Relaxed crystal structures

BaV3Au (P4/nmm), relaxed in r2SCAN:
{"group": "P4/nmm", "origin": 2, "cell": {"a": 4.374, "c": 11.603}, "sites": [["Ba", "2c", 0.25, 0.25, 0.1282], ["V", "2c", 0.25, 0.25, 0.4986], ["V", "4f", 0.75, 0.25, 0.3817], ["Au", "2c", 0.25, 0.25, 0.7661]]}

BaV3Au (P4/nmm), relaxed in r2SCAN:
{"group": "P4/nmm", "origin": 2, "cell": {"a": 4.176, "c": 87.004}, "sites": [["V", "2a", 0.75, 0.25, 0], ["V", "2c", 0.25, 0.25, 0.0174], ["V", "2c", 0.25, 0.25, 0.9826], ["V", "4f", 0.75, 0.25, 0.0348], ["V", "2c", 0.25, 0.25, 0.0524], ["V", "2c", 0.25, 0.25, 0.9476], ["V", "4f", 0.75, 0.25, 0.07], ["V", "2c", 0.25, 0.25, 0.0877], ["V", "2c", 0.25, 0.25, 0.9124], ["V", "4f", 0.75, 0.25, 0.105], ["V", "2c", 0.25, 0.25, 0.1223], ["V", "2c", 0.25, 0.25, 0.8777], ["V", "4f", 0.75, 0.25, 0.1398], ["V", "2c", 0.25, 0.25, 0.1566], ["V", "2c", 0.25, 0.25, 0.8431], ["V", "4f", 0.75, 0.25, 0.1741], ["Au", "2c", 0.25, 0.25, 0.1944], ["Au", "2c", 0.25, 0.25, 0.2356], ["Au", "2c", 0.25, 0.25, 0.2801], ["Au", "2c", 0.25, 0.25, 0.3244], ["Au", "2c", 0.25, 0.25, 0.3687], ["Au", "2c", 0.25, 0.25, 0.4127], ["Au", "2c", 0.25, 0.25, 0.4579], ["Ba", "2c", 0.25, 0.25, 0.7864], ["Ba", "2c", 0.25, 0.25, 0.742], ["Ba", "2c", 0.25, 0.25, 0.6978], ["Ba", "2c", 0.25, 0.25, 0.6535], ["Ba", "2c", 0.25, 0.25, 0.6094], ["Ba", "2c", 0.25, 0.25, 0.5651], ["Ba", "2c", 0.25, 0.25, 0.5217]]}

BaV3Au (C2/m), relaxed in r2SCAN:
{"group": "C2/m", "cell": {"a": 81.153, "b": 4.372, "c": 4.925, "beta": 89.53}, "sites": [["Ba", "4i", 0.0205, 0, 0.2472], ["Ba", "4i", 0.1313, 0, 0.7357], ["Ba", "4i", 0.4032, 0, 0.7653], ["Ba", "4i", 0.4445, 0, 0.2585], ["V", "4i", 0.1625, 0, 0.2265], ["V", "4i", 0.1778, 0, 0.663], ["V", "4i", 0.1916, 0, 0.1031], ["V", "4i", 0.2075, 0, 0.5309], ["V", "4i", 0.2227, 0, 0.9776], ["V", "4i", 0.2382, 0, 0.4231], ["V", "4i", 0.254, 0, 0.863], ["V", "4i", 0.2695, 0, 0.2975], ["V", "4i", 0.2852, 0, 0.7375], ["V", "4i", 0.3006, 0, 0.1895], ["V", "4i", 0.3175, 0, 0.6419], ["V", "4i", 0.3314, 0, 0.1116], ["Au", "4i", 0.0639, 0, 0.2402], ["Au", "4i", 0.0878, 0, 0.7368], ["Au", "4i", 0.3586, 0, 0.7696], ["Au", "4i", 0.4877, 0, 0.2518]]}
